Relaxed point defects in CeHf3O8 (P1)

Each is one defect in a periodic cell, named by the atoms that it adds and removes. Nearby atoms may have rearranged, and its site needn't be the most stable one. Unless it was free, the lattice is the bulk crystal's, which may come from another functional.

O in place of one Ce atom (Ce7Hf24O65, charge -4), loosely relaxed in r2SCAN:
96
Lattice="0.0699 0.2629 -10.6179 0.3277 -10.2151 -5.3058 -10.2731 0.1234 -5.3063" pbc="T T T"
Hf -9.844 -7.268 -18.897
Hf -7.463 -9.722 -18.593
O -8.863 -8.503 -17.508
O -8.757 -5.999 -17.308
O -6.548 -8.991 -16.771
Hf -7.578 -7.303 -16.16
Ce -4.782 -9.942 -15.946
Ce -4.974 -4.763 -15.924
O -5.867 -6.734 -15.174
O -8.594 -8.56 -14.924
O -3.297 -8.552 -14.783
O -8.581 -3.425 -14.742
O -8.491 -6.057 -14.556
O -8.528 -0.926 -14.558
O -3.441 -6.033 -14.534
O -5.75 -9.155 -13.991
O -5.927 -3.992 -13.973
O -0.679 -9.003 -13.916
Hf -9.991 -2.115 -13.611
Hf -4.753 -7.347 -13.5
Hf -4.877 -2.203 -13.509
Hf -9.931 -7.53 -13.373
Hf -2.252 -9.893 -13.241
Hf -7.632 -4.76 -13.175
Hf -2.39 -4.784 -13.182
O -8.272 -8.384 -12.539
O -1.148 -6.466 -12.409
O -6.259 -6.391 -12.449
O -6.423 -1.341 -12.435
O -3.709 -8.646 -12.219
O -3.835 -3.502 -12.229
O -8.987 -3.421 -12.188
O -3.622 -6.16 -11.966
O -3.801 -0.952 -11.998
O -8.911 -0.921 -12.046
O -8.814 -6.088 -11.935
O -1.501 -9.191 -11.38
O -1.605 -4.051 -11.391
O -6.717 -3.954 -11.41
O -6.509 -9.258 -11.305
Hf -7.686 -2.206 -10.896
Hf -2.445 -2.233 -10.884
Hf -7.556 -7.49 -10.844
Hf -2.372 -7.432 -10.841
Ce -4.949 -4.924 -10.63
Ce 0.197 -4.939 -10.564
Ce -10.075 -4.84 -10.586
O -5.837 -6.899 -9.873
O -0.813 -1.864 -9.909
O -0.742 -6.88 -9.788
O -6.024 -1.651 -9.82
O -3.292 -8.708 -9.396
O -8.584 -3.481 -9.394
O -3.463 -3.527 -9.446
O -8.305 -8.593 -9.304
O -8.574 -6.117 -9.288
O -8.672 -0.97 -9.34
O -3.519 -1 -9.293
O -3.418 -6.19 -9.236
O -0.668 -9.391 -8.703
O -5.938 -4.119 -8.677
O -5.718 -9.342 -8.628
O -0.759 -4.171 -8.626
Hf -4.776 -7.508 -8.184
Hf -4.856 -2.324 -8.222
Hf -10.05 -2.242 -8.154
Hf -2.337 -10.098 -7.889
Hf -2.452 -4.906 -7.875
Hf -7.653 -4.849 -7.877
Hf -7.706 0.172 -7.851
O -6.352 -6.568 -7.199
O -1.272 -6.563 -7.153
O -1.311 -1.382 -7.217
O -6.432 -1.444 -7.14
O -3.711 -8.79 -6.85
O -3.881 -3.629 -6.893
O -9.076 -3.605 -6.849
O -8.948 -1.104 -6.775
O -3.787 -1.136 -6.712
O -3.712 -6.275 -6.649
O -0.01 -8.794 -6.291
O -1.435 -9.169 -6.173
O -6.779 -4.071 -6.127
O -1.612 -4.099 -6.117
Hf -2.557 -2.392 -5.561
Hf -2.433 -7.486 -5.524
Hf -7.806 -2.305 -5.544
Ce 0.01 0.128 -5.379
Ce -5.074 0.094 -5.308
O -6.015 -1.852 -4.558
O -0.854 -1.854 -4.603
O -0.886 -6.759 -4.442
O -3.504 -3.668 -4.165
O -3.555 -1.163 -3.976
O -0.809 -4.21 -3.318
O -1.499 -1.674 -1.972

O in place of one Ce atom (Ce7Hf24O65, charge +1, atomic moments summing to 0.8 μB), loosely relaxed in r2SCAN:
96
Lattice="0.0699 0.2629 -10.6179 0.3277 -10.2151 -5.3058 -10.2731 0.1234 -5.3063" pbc="T T T"
Hf -9.712 -7.147 -18.832
Hf -7.444 -9.729 -18.561
O -8.855 -8.498 -17.482
O -8.724 -5.98 -17.325
O -6.499 -8.952 -16.784
Hf -7.501 -7.271 -16.181
Ce -4.766 -9.947 -15.988
O -0.283 -9.659 -15.534
O -5.835 -6.71 -15.159
O -8.432 -8.556 -14.791
O -3.218 -8.6 -14.746
O -8.553 -3.427 -14.695
O -3.353 -6.071 -14.616
O -8.514 -6.039 -14.575
O -8.612 -0.907 -14.535
O -0.53 -9.267 -14.198
O -5.742 -9.151 -14.019
O -5.896 -3.982 -13.991
Hf -4.755 -7.359 -13.505
Hf -9.861 -7.327 -13.492
Hf -4.907 -2.188 -13.525
Hf -9.943 -2.124 -13.491
Hf -2.396 -9.974 -13.196
Hf -7.498 -9.825 -13.221
Hf -2.418 -4.765 -13.233
Hf -7.593 -4.731 -13.19
O -6.286 -6.429 -12.466
O -1.123 -6.449 -12.519
O -6.443 -1.305 -12.45
O -8.755 -8.538 -12.258
O -3.721 -8.678 -12.201
O -3.851 -3.479 -12.217
O -8.997 -3.427 -12.171
O -3.619 -6.17 -12.041
O -8.787 -6.081 -11.987
O -3.789 -0.967 -12.049
O -8.922 -0.906 -11.992
O -1.325 -9.051 -11.673
O -6.531 -9.124 -11.457
O -1.652 -4.1 -11.437
O -6.709 -3.944 -11.431
Hf -7.582 -7.477 -10.85
Hf -2.346 -7.414 -10.93
Hf -2.566 -2.315 -10.947
Hf -7.681 -2.209 -10.872
Ce -4.979 -4.984 -10.665
Ce -4.817 -10.043 -10.596
Ce 0.358 -10.045 -10.634
Ce -10.083 -4.876 -10.615
Ce 0.197 -4.871 -10.636
O -0.744 -2.171 -9.952
O -5.832 -6.913 -9.852
O -0.719 -6.829 -9.862
O -6.014 -1.627 -9.846
O -3.247 -8.733 -9.509
O -3.502 -3.553 -9.447
O -8.602 -3.472 -9.41
O -3.488 -1.044 -9.36
O -8.295 -8.581 -9.286
O -3.398 -6.2 -9.272
O -8.548 -6.094 -9.272
O -8.723 -0.96 -9.31
O -5.947 -4.105 -8.704
O -0.819 -4.039 -8.68
O -5.675 -9.334 -8.604
O -0.627 -9.275 -8.609
Hf -4.905 -2.358 -8.277
Hf -4.723 -7.502 -8.207
Hf -10.049 -2.286 -8.218
Hf -2.52 -4.881 -7.9
Hf -7.632 -4.807 -7.871
O -6.305 -6.558 -7.174
O -6.618 -1.458 -7.161
O -1.355 -1.37 -7.228
O -1.182 -6.596 -7.131
O -3.404 -8.792 -6.881
O -3.89 -3.615 -6.906
O -9.081 -3.58 -6.849
O -8.873 -1.083 -6.779
O -3.876 -1.108 -6.766
O -3.67 -6.272 -6.685
O -1.597 -4.089 -6.156
O -6.779 -4.071 -6.108
O -1.176 -9.354 -5.786
Hf -2.584 -2.404 -5.589
Hf -2.43 -7.468 -5.49
Hf -7.792 -2.333 -5.468
Ce -5.022 -5.026 -5.33
O -6.046 -1.803 -4.56
O -0.94 -1.755 -4.56
O -0.721 -6.979 -4.525
O -3.492 -3.664 -4.165
O -3.576 -1.152 -4.018
O -0.811 -4.218 -3.383
Hf -2.617 0.039 -2.686
O -1.427 -1.648 -1.883

O in place of one Ce atom (Ce7Hf24O65, charge -1, atomic moments summing to 0.9 μB), loosely relaxed in r2SCAN:
96
Lattice="0.0699 0.2629 -10.6179 0.3277 -10.2151 -5.3058 -10.2731 0.1234 -5.3063" pbc="T T T"
Hf -9.72 -7.14 -18.848
Hf -7.45 -9.722 -18.582
O -8.869 -8.492 -17.496
O -8.721 -5.979 -17.324
O -6.52 -8.955 -16.788
Hf -7.512 -7.278 -16.175
Ce -4.785 -9.941 -15.95
O -0.277 -9.628 -15.565
O -5.835 -6.708 -15.172
O -8.47 -8.547 -14.811
O -3.253 -8.574 -14.732
O -8.574 -3.397 -14.748
O -8.504 -6.033 -14.575
O -3.359 -6.05 -14.614
O -8.579 -0.888 -14.559
O -0.548 -9.244 -14.218
O -5.775 -9.142 -14.01
O -5.91 -3.978 -13.995
Hf -9.984 -2.106 -13.589
Hf -4.765 -7.36 -13.511
Hf -9.865 -7.334 -13.493
Hf -4.912 -2.183 -13.518
Hf -2.377 -9.969 -13.199
Hf -7.512 -9.908 -13.153
Hf -7.615 -4.706 -13.197
Hf -2.419 -4.742 -13.222
O -6.3 -6.427 -12.474
O -1.131 -6.433 -12.521
O -6.455 -1.303 -12.457
O -8.737 -8.52 -12.266
O -3.724 -8.675 -12.204
O -3.856 -3.479 -12.218
O -9 -3.4 -12.197
O -3.626 -6.16 -12.032
O -8.802 -6.062 -11.991
O -3.817 -0.954 -12.004
O -8.937 -0.891 -12.027
O -1.328 -9.042 -11.668
O -6.549 -9.132 -11.421
O -1.617 -4.045 -11.438
O -6.722 -3.943 -11.434
Hf -7.578 -7.454 -10.868
Hf -2.359 -7.417 -10.925
Hf -2.515 -2.268 -10.9
Hf -7.697 -2.194 -10.899
Ce -4.96 -4.934 -10.65
Ce -4.819 -10.081 -10.611
Ce 0.358 -10.047 -10.643
Ce 0.19 -4.872 -10.607
Ce -10.08 -4.846 -10.612
O -5.833 -6.875 -9.856
O -0.71 -6.866 -9.88
O -0.823 -1.908 -9.934
O -6.022 -1.645 -9.858
O -3.266 -8.717 -9.514
O -8.599 -3.461 -9.412
O -3.462 -3.55 -9.446
O -8.298 -8.555 -9.29
O -3.387 -6.192 -9.278
O -8.553 -6.081 -9.277
O -8.697 -0.952 -9.34
O -3.549 -1.022 -9.306
O -0.765 -4.164 -8.653
O -5.938 -4.092 -8.699
O -5.685 -9.316 -8.615
O -0.631 -9.291 -8.603
Hf -4.716 -7.495 -8.217
Hf -4.941 -2.312 -8.219
Hf -10.033 -2.241 -8.18
Hf -2.49 -4.863 -7.92
Hf -7.624 -4.804 -7.873
O -6.305 -6.547 -7.18
O -6.475 -1.393 -7.158
O -1.341 -1.37 -7.224
O -1.205 -6.656 -7.134
O -3.45 -8.78 -6.881
O -9.076 -3.588 -6.865
O -3.886 -3.594 -6.904
O -8.986 -1.085 -6.794
O -3.674 -6.256 -6.689
O -3.798 -1.089 -6.709
O -1.611 -4.105 -6.142
O -6.764 -4.024 -6.141
O -1.289 -9.401 -5.793
Hf -2.563 -2.398 -5.572
Hf -7.824 -2.268 -5.561
Hf -2.433 -7.468 -5.5
Ce -5.029 -5.01 -5.344
O -6.053 -1.796 -4.555
O -0.905 -1.766 -4.58
O -0.729 -6.962 -4.528
O -3.503 -3.657 -4.163
O -3.576 -1.147 -3.986
O -0.815 -4.222 -3.391
Hf -2.606 0.026 -2.632
O -1.507 -1.666 -1.964

O in place of one Ce atom (Ce7Hf24O65, charge -3, atomic moments summing to 0.9 μB), loosely relaxed in r2SCAN:
96
Lattice="0.0699 0.2629 -10.6179 0.3277 -10.2151 -5.3058 -10.2731 0.1234 -5.3063" pbc="T T T"
Hf -9.843 -7.269 -18.89
Hf -7.459 -9.716 -18.597
O -8.844 -8.496 -17.503
O -8.756 -5.989 -17.306
O -6.52 -8.972 -16.783
Hf -7.553 -7.29 -16.182
Ce -4.776 -9.95 -15.956
Ce -4.974 -4.738 -15.93
O -5.865 -6.704 -15.173
O -8.555 -8.538 -14.902
O -3.299 -8.555 -14.801
O -8.579 -3.425 -14.745
O -3.417 -6.043 -14.569
O -8.522 -0.926 -14.556
O -8.52 -6.06 -14.541
O -5.756 -9.14 -14.01
O -5.926 -3.986 -13.961
O -0.658 -9.021 -13.886
Hf -9.985 -2.118 -13.609
Hf -4.763 -7.35 -13.506
Hf -4.881 -2.191 -13.508
Hf -9.9 -7.436 -13.438
Hf -2.238 -9.909 -13.235
Hf -7.628 -4.753 -13.175
Hf -2.418 -4.755 -13.191
O -8.433 -8.494 -12.45
O -6.302 -6.421 -12.468
O -1.165 -6.476 -12.441
O -6.419 -1.341 -12.428
O -3.684 -8.642 -12.237
O -3.854 -3.481 -12.212
O -8.988 -3.429 -12.186
O -8.848 -6.125 -11.958
O -3.645 -6.148 -11.995
O -8.912 -0.914 -12.039
O -3.789 -0.93 -12.009
O -6.48 -9.195 -11.359
O -1.49 -9.206 -11.359
O -6.735 -3.977 -11.401
O -1.623 -4.05 -11.404
Hf -7.551 -7.483 -10.858
Hf -2.375 -7.426 -10.875
Hf -7.684 -2.211 -10.897
Hf -2.447 -2.226 -10.885
Ce 0.358 -10.065 -10.665
Ce -4.947 -4.915 -10.619
Ce 0.185 -4.915 -10.591
Ce -10.075 -4.841 -10.574
O -5.835 -6.888 -9.87
O -0.803 -1.887 -9.914
O -0.722 -6.894 -9.826
O -6.014 -1.659 -9.826
O -3.29 -8.711 -9.424
O -8.591 -3.476 -9.394
O -3.452 -3.53 -9.432
O -8.294 -8.59 -9.317
O -3.405 -6.197 -9.255
O -8.57 -6.114 -9.296
O -8.666 -0.968 -9.34
O -3.513 -1.004 -9.295
O -5.934 -4.116 -8.672
O -5.705 -9.339 -8.629
O -0.624 -9.349 -8.598
O -0.752 -4.2 -8.626
Hf -4.768 -7.507 -8.201
Hf -4.855 -2.324 -8.22
Hf -10.046 -2.246 -8.154
Hf -2.337 -10.105 -7.932
Hf -7.65 -4.851 -7.881
Hf -2.461 -4.905 -7.886
Hf -7.71 0.181 -7.857
O -6.355 -6.571 -7.205
O -1.298 -6.632 -7.179
O -1.319 -1.407 -7.212
O -6.437 -1.429 -7.14
O -3.616 -8.768 -6.87
O -9.075 -3.601 -6.851
O -3.878 -3.621 -6.883
O -8.957 -1.101 -6.776
O -3.728 -6.263 -6.659
O -3.789 -1.131 -6.711
O -0.152 -8.731 -6.093
O -6.784 -4.07 -6.127
O -1.617 -4.124 -6.113
O -1.358 -9.337 -6.015
Hf -2.544 -2.396 -5.571
Hf -2.49 -7.464 -5.508
Hf -7.811 -2.301 -5.545
Ce -5.085 0.101 -5.317
O -6.014 -1.85 -4.561
O -0.857 -1.833 -4.594
O -0.862 -6.819 -4.491
O -3.497 -3.665 -4.143
O -3.548 -1.157 -3.988
O -0.813 -4.222 -3.328
O -1.502 -1.672 -1.98

O in place of one Ce atom (Ce7Hf24O65, charge +3, atomic moments summing to 0.8 μB), loosely relaxed in r2SCAN:
96
Lattice="0.0699 0.2629 -10.6179 0.3277 -10.2151 -5.3058 -10.2731 0.1234 -5.3063" pbc="T T T"
Hf -9.831 -7.17 -18.788
Hf -7.332 -9.791 -18.491
O -8.775 -8.504 -17.566
O -8.763 -5.992 -17.334
O -6.451 -8.939 -16.758
Hf -7.494 -7.264 -16.199
Ce -4.733 -9.936 -15.956
Ce -4.992 -4.759 -15.931
O -0.33 -9.699 -15.582
O -5.845 -6.702 -15.15
O -8.452 -8.548 -14.826
O -3.206 -8.584 -14.743
O -8.577 -3.365 -14.663
O -3.367 -6.061 -14.63
O -8.523 -6.007 -14.601
O -8.644 -0.825 -14.532
O -0.521 -9.287 -14.24
O -5.737 -9.148 -14.015
O -5.903 -3.959 -13.989
Hf -4.745 -7.36 -13.514
Hf -9.869 -7.297 -13.517
Hf -4.912 -2.161 -13.536
Hf -9.853 -2.027 -13.383
Hf -2.451 -4.738 -13.253
Hf -2.373 -9.961 -13.185
Hf -7.498 -9.826 -13.231
Hf -7.612 -4.689 -13.213
O -6.305 -6.437 -12.463
O -1.125 -6.39 -12.539
O -6.453 -1.282 -12.453
O -8.75 -8.51 -12.29
O -3.699 -8.671 -12.198
O -3.881 -3.458 -12.209
O -3.632 -6.158 -12.051
O -9.009 -3.409 -12.148
O -3.798 -0.944 -12.067
O -8.798 -6.044 -12.021
O -8.86 -0.89 -11.921
O -1.243 -8.931 -11.752
O -6.535 -9.11 -11.479
O -1.675 -4.104 -11.458
O -6.724 -3.954 -11.431
Hf -7.536 -7.398 -10.973
Hf -2.625 -2.328 -10.979
Hf -2.37 -7.394 -10.921
Hf -7.667 -2.238 -10.802
Ce -4.986 -4.97 -10.656
Ce 0.207 -4.869 -10.699
Ce -4.816 -10.033 -10.626
Ce 0.34 -10.026 -10.632
O -5.833 -6.905 -9.861
O -0.748 -6.746 -9.86
O -5.994 -1.626 -9.839
O -0.879 -2.552 -9.691
O -3.23 -8.728 -9.526
O -8.279 -8.64 -9.39
O -3.522 -3.558 -9.428
O -8.614 -3.536 -9.401
O -3.451 -1.039 -9.363
O -8.524 -6.248 -9.264
O -3.413 -6.192 -9.274
O -8.733 -0.987 -9.288
O -0.912 -3.737 -8.793
O -5.956 -4.102 -8.694
O -5.652 -9.324 -8.609
O -0.638 -9.234 -8.625
Hf -4.909 -2.349 -8.262
Hf -4.735 -7.497 -8.213
Hf -10.072 -2.286 -8.208
Hf -2.596 -4.876 -7.874
Hf -7.627 -4.845 -7.876
O -6.322 -6.556 -7.178
O -1.182 -6.506 -7.152
O -1.285 -1.274 -7.185
O -6.611 -1.447 -7.149
O -3.4 -8.77 -6.896
O -3.918 -3.62 -6.878
O -9.104 -3.582 -6.849
O -8.881 -1.079 -6.773
O -3.839 -1.109 -6.764
O -3.687 -6.245 -6.695
O -1.548 -4.013 -6.252
O -6.82 -4.079 -6.107
O -1.204 -9.347 -5.822
Hf -2.582 -2.392 -5.572
Hf -2.449 -7.458 -5.498
Hf -7.787 -2.324 -5.476
Ce 0.16 -5.029 -5.318
O -0.745 -6.987 -4.534
O -6.072 -1.773 -4.546
O -0.981 -1.694 -4.509
O -3.488 -3.657 -4.166
O -3.598 -1.14 -4.017
O -0.836 -4.209 -3.424
Hf -2.62 0.056 -2.701
O -1.407 -1.676 -1.79

O in place of one Hf atom (Ce8Hf23O65, charge +2), loosely relaxed in r2SCAN:
96
Lattice="0.0699 0.2629 -10.6179 0.3277 -10.2151 -5.3058 -10.2731 0.1234 -5.3063" pbc="T T T"
O -9.522 -8.086 -19.007
O -8.886 -8.709 -17.946
O -8.614 -5.998 -17.275
O -6.667 -9.077 -16.821
Hf -7.403 -7.241 -16.248
Hf -2.6 -7.412 -16.1
O -8.655 -8.466 -15.151
O -5.679 -6.807 -15.233
O -8.361 -6.056 -14.65
O -8.577 -3.416 -14.705
O -3.266 -8.642 -14.61
O -8.82 -0.905 -14.574
O -3.243 -6.079 -14.536
O -0.408 -8.867 -14.097
O -5.893 -3.945 -14.013
O -5.837 -9.085 -13.883
Hf -9.679 -7.428 -13.674
Hf -4.707 -7.343 -13.453
Hf -10.085 -2.162 -13.506
Hf -4.805 -2.222 -13.463
Hf -7.477 0.071 -13.303
Hf -7.626 -4.695 -13.233
Hf -2.353 -9.96 -13.082
Hf -2.392 -4.745 -13.079
O -6.303 -6.433 -12.498
O -8.717 -8.742 -12.407
O -6.356 -1.33 -12.271
O -9.034 -3.458 -12.178
O -3.742 -8.666 -12.103
O -8.8 -6.137 -12.146
O -1.262 -6.148 -12.117
O -3.824 -3.488 -12.124
O -3.699 -6.148 -11.989
O -8.88 -0.999 -11.971
O -3.781 -0.959 -11.95
O -1.346 -3.597 -11.604
O -1.36 -9.002 -11.547
O -6.736 -3.916 -11.448
O -6.722 -9.277 -11.193
Hf -7.497 -7.328 -10.974
Hf -2.366 -7.36 -10.829
Hf -7.721 -2.244 -10.794
Hf -2.548 -2.187 -10.817
Ce 0.202 -4.999 -10.734
Ce -4.998 -4.922 -10.616
Ce -9.956 -4.823 -10.584
Ce -5.203 0.234 -10.576
Ce -4.781 -10.044 -10.514
O -5.744 -6.957 -9.948
O -8.317 -8.804 -9.679
O -1.047 -1.392 -9.721
O -0.8 -6.733 -9.637
O -6.243 -1.493 -9.597
O -8.261 -6.049 -9.542
O -8.625 -3.455 -9.374
O -3.457 -3.49 -9.431
O -3.247 -8.69 -9.347
O -3.397 -6.124 -9.271
O -8.83 -0.961 -9.172
O -3.708 -1.002 -9.2
O -0.838 -3.997 -8.784
O -0.646 -9.303 -8.7
O -5.94 -4.073 -8.714
O -5.705 -9.26 -8.611
Hf -4.713 -7.453 -8.221
Hf -4.935 -2.331 -8.152
Hf -10.135 -2.407 -8.108
Hf -2.491 -4.771 -7.954
Hf -2.332 -10.018 -7.861
Hf -7.623 -4.97 -7.896
Hf -7.64 0.041 -7.811
O -6.251 -6.536 -7.198
O -1.091 -6.786 -7.105
O -1.311 -1.3 -7.096
O -6.408 -1.414 -6.952
O -8.973 -3.691 -6.868
O -3.864 -3.59 -6.879
O -3.837 -8.773 -6.787
O -3.587 -6.245 -6.701
O -8.95 -1.251 -6.634
O -3.774 -1.077 -6.628
O -1.54 -4.078 -6.212
O -6.625 -4.032 -6.131
O -1.556 -9.326 -6.048
O -0.806 -6.883 -5.65
Hf -7.717 -2.461 -5.468
Hf -2.551 -2.444 -5.528
Ce -4.934 -5.054 -5.306
Ce -0.047 0.054 -5.308
O -0.933 -1.888 -4.488
O -6.303 -1.573 -4.207
O -3.509 -3.637 -4.116
O -3.625 -1.146 -3.913
O -0.805 -4.341 -3.438
O -1.323 -1.381 -1.837
Ce -0.025 -0.034 -0.213

O in place of one Hf atom (Ce8Hf23O65, charge +4), loosely relaxed in r2SCAN:
96
Lattice="0.0699 0.2629 -10.6179 0.3277 -10.2151 -5.3058 -10.2731 0.1234 -5.3063" pbc="T T T"
Hf -9.775 -7.259 -18.856
O -5.622 -8.984 -18.176
O -8.704 -5.937 -17.403
O -8.946 -8.385 -17.333
O -6.461 -8.951 -17.164
Hf -7.582 -7.209 -16.22
Ce -4.929 -4.834 -15.945
O -5.832 -6.806 -15.223
O -8.344 -8.572 -14.779
O -3.309 -8.57 -14.777
O -8.595 -3.306 -14.782
O -8.495 -6 -14.67
O -3.407 -6.056 -14.585
O -8.766 -0.957 -14.175
O -5.763 -9.218 -14.055
O -0.672 -9.059 -14.047
O -5.888 -3.993 -14.043
Hf -4.8 -2.241 -13.573
Hf -4.762 -7.371 -13.529
Hf -9.889 -7.285 -13.537
Hf -7.47 -9.918 -13.205
Hf -2.28 -9.894 -13.197
Hf -2.389 -4.776 -13.239
Hf -7.584 -4.716 -13.237
O -8.049 -0.516 -13.15
O -6.31 -6.461 -12.514
O -1.13 -6.391 -12.455
O -8.872 -8.632 -12.271
O -6.333 -1.577 -12.313
O -3.74 -8.678 -12.222
O -3.813 -3.518 -12.229
O -8.935 -3.387 -12.209
O -8.79 -6.098 -12.072
O -3.62 -6.166 -12.024
O -3.755 -1 -12.012
O -8.742 -0.878 -12.004
O -1.475 -3.852 -11.588
O -6.578 -9.148 -11.435
O -1.489 -9.127 -11.413
O -6.754 -4.084 -11.4
Hf -7.57 -7.407 -10.911
Hf -2.408 -7.421 -10.871
Hf -2.498 -2.264 -10.887
Ce 0.198 -4.921 -10.761
Hf -7.633 -2.347 -10.78
Ce -10.065 -4.902 -10.655
Ce -4.93 -4.928 -10.697
Ce 0.339 -9.951 -10.624
Ce -5.012 0.168 -10.535
O -0.723 -6.849 -9.882
O -5.867 -6.969 -9.833
O -5.976 -1.737 -9.827
O -0.826 -1.664 -9.838
O -8.683 -8.621 -9.639
O -3.404 -3.519 -9.458
O -3.52 -8.709 -9.419
O -8.596 -3.558 -9.433
O -8.517 -6.167 -9.338
O -3.37 -6.149 -9.308
O -8.699 -1.031 -9.261
O -3.531 -1.008 -9.267
O -0.821 -4.239 -8.883
O -0.671 -9.203 -8.703
O -5.859 -4.164 -8.723
Hf -4.706 -7.312 -8.21
Hf -4.835 -2.391 -8.185
Hf -10.073 -2.291 -8.207
Hf -0.086 -2.568 -8.093
Hf -2.303 -10.098 -7.96
Hf -7.602 -4.861 -7.96
Hf -2.453 -4.898 -7.911
O -6.427 -1.427 -7.16
O -1.299 -1.24 -7.158
O -6.306 -6.526 -7.142
O -1.153 -6.477 -7.128
O -3.87 -8.865 -6.919
O -3.809 -3.67 -6.869
O -8.995 -3.585 -6.94
O -3.605 -6.294 -6.704
O -3.789 -1.144 -6.702
O -8.935 -1.07 -6.591
O -1.311 -3.753 -6.479
O -1.613 -9.191 -6.202
O -6.68 -4.051 -6.209
Hf -7.667 -2.433 -5.62
Hf -2.532 -2.352 -5.556
Hf -2.395 -7.486 -5.464
Ce 0.251 -10.138 -5.352
Ce -5.143 0.084 -5.443
O -0.806 -6.834 -4.493
O -0.914 -1.688 -4.527
O -6.163 -1.683 -4.432
O -3.454 -3.674 -4.2
O -3.602 -1.147 -4.009
O -0.833 -4.167 -3.501
O -1.34 -1.434 -1.858

O in place of one Hf atom (Ce8Hf23O65, charge -2), loosely relaxed in r2SCAN:
96
Lattice="0.0699 0.2629 -10.6179 0.3277 -10.2151 -5.3058 -10.2731 0.1234 -5.3063" pbc="T T T"
Hf -9.828 -7.236 -18.859
O -6.831 -9.211 -18.377
O -8.733 -5.893 -17.351
O -9.05 -8.312 -17.315
O -6.52 -8.985 -16.947
Hf -7.589 -7.25 -16.248
Ce -4.935 -4.783 -15.932
O -5.855 -6.749 -15.213
O -8.346 -8.599 -14.798
O -3.275 -8.595 -14.787
O -8.777 -0.98 -14.774
O -8.529 -3.46 -14.73
O -8.534 -6.086 -14.619
O -3.401 -6.064 -14.576
O -5.745 -9.18 -14.069
O -0.648 -9.106 -13.975
O -5.876 -4.035 -13.961
Hf -4.744 -7.376 -13.552
Hf -9.901 -7.379 -13.539
Hf -4.849 -2.214 -13.506
Hf -9.95 -2.134 -13.529
Hf -7.46 -9.904 -13.262
Hf -2.282 -9.934 -13.199
Hf -7.597 -4.786 -13.213
Hf -2.407 -4.776 -13.214
O -6.324 -6.513 -12.532
O -1.183 -6.452 -12.479
O -8.813 -8.65 -12.293
O -6.257 -1.606 -12.257
O -3.742 -8.678 -12.229
O -8.984 -3.526 -12.219
O -3.819 -3.507 -12.198
O -8.816 -6.165 -12.032
O -3.652 -6.17 -12.004
O -8.975 -1.094 -11.991
O -3.71 -0.947 -11.994
O -1.542 -3.95 -11.454
O -6.575 -9.156 -11.427
O -1.493 -9.18 -11.414
O -6.794 -4.129 -11.364
Hf -7.564 -7.42 -10.894
Hf -2.398 -7.449 -10.886
Hf -7.671 -2.259 -10.92
Hf -2.517 -2.262 -10.863
Ce -10.179 0.247 -10.763
Ce -10.069 -4.893 -10.617
Ce -4.952 -4.927 -10.638
Ce 0.207 -4.893 -10.625
Ce -5.071 0.171 -10.644
O -5.855 -6.9 -9.857
O -0.747 -6.829 -9.873
O -0.976 -1.616 -9.79
O -8.721 -8.524 -9.651
O -6.077 -1.639 -9.733
O -3.389 -8.699 -9.437
O -8.596 -3.505 -9.4
O -3.447 -3.526 -9.44
O -3.386 -6.161 -9.268
O -8.52 -6.116 -9.286
O -8.689 -0.998 -9.316
O -3.602 -1.015 -9.259
O -0.635 -9.273 -8.734
O -5.904 -4.124 -8.677
O -0.77 -4.089 -8.708
O -5.664 -9.33 -8.474
Hf -4.713 -7.405 -8.172
Hf -10.043 -2.273 -8.225
Hf -4.912 -2.319 -8.175
Hf -2.293 -10.028 -7.904
Hf -7.645 -4.807 -7.91
Hf -2.438 -4.848 -7.897
O -6.333 -6.57 -7.176
O -1.195 -6.581 -7.205
O -1.344 -1.395 -7.172
O -6.452 -1.398 -7.094
O -3.695 -8.754 -6.882
O -9.042 -3.551 -6.851
O -3.859 -3.613 -6.88
O -8.942 -1.067 -6.785
O -3.65 -6.249 -6.688
O -3.819 -1.116 -6.677
O -1.387 -9.211 -6.168
O -1.559 -4.075 -6.151
O -6.734 -4.069 -6.139
Hf -2.419 -7.557 -5.557
Hf -2.547 -2.373 -5.55
Hf -7.751 -2.334 -5.542
Ce -10.236 0.104 -5.305
Ce -5.162 0.078 -5.338
O -0.893 -1.802 -4.551
O -0.822 -6.857 -4.527
O -6.044 -1.827 -4.507
O -3.459 -3.686 -4.143
O -3.554 -1.135 -3.966
O -0.805 -4.223 -3.362
O -1.344 -1.528 -1.855
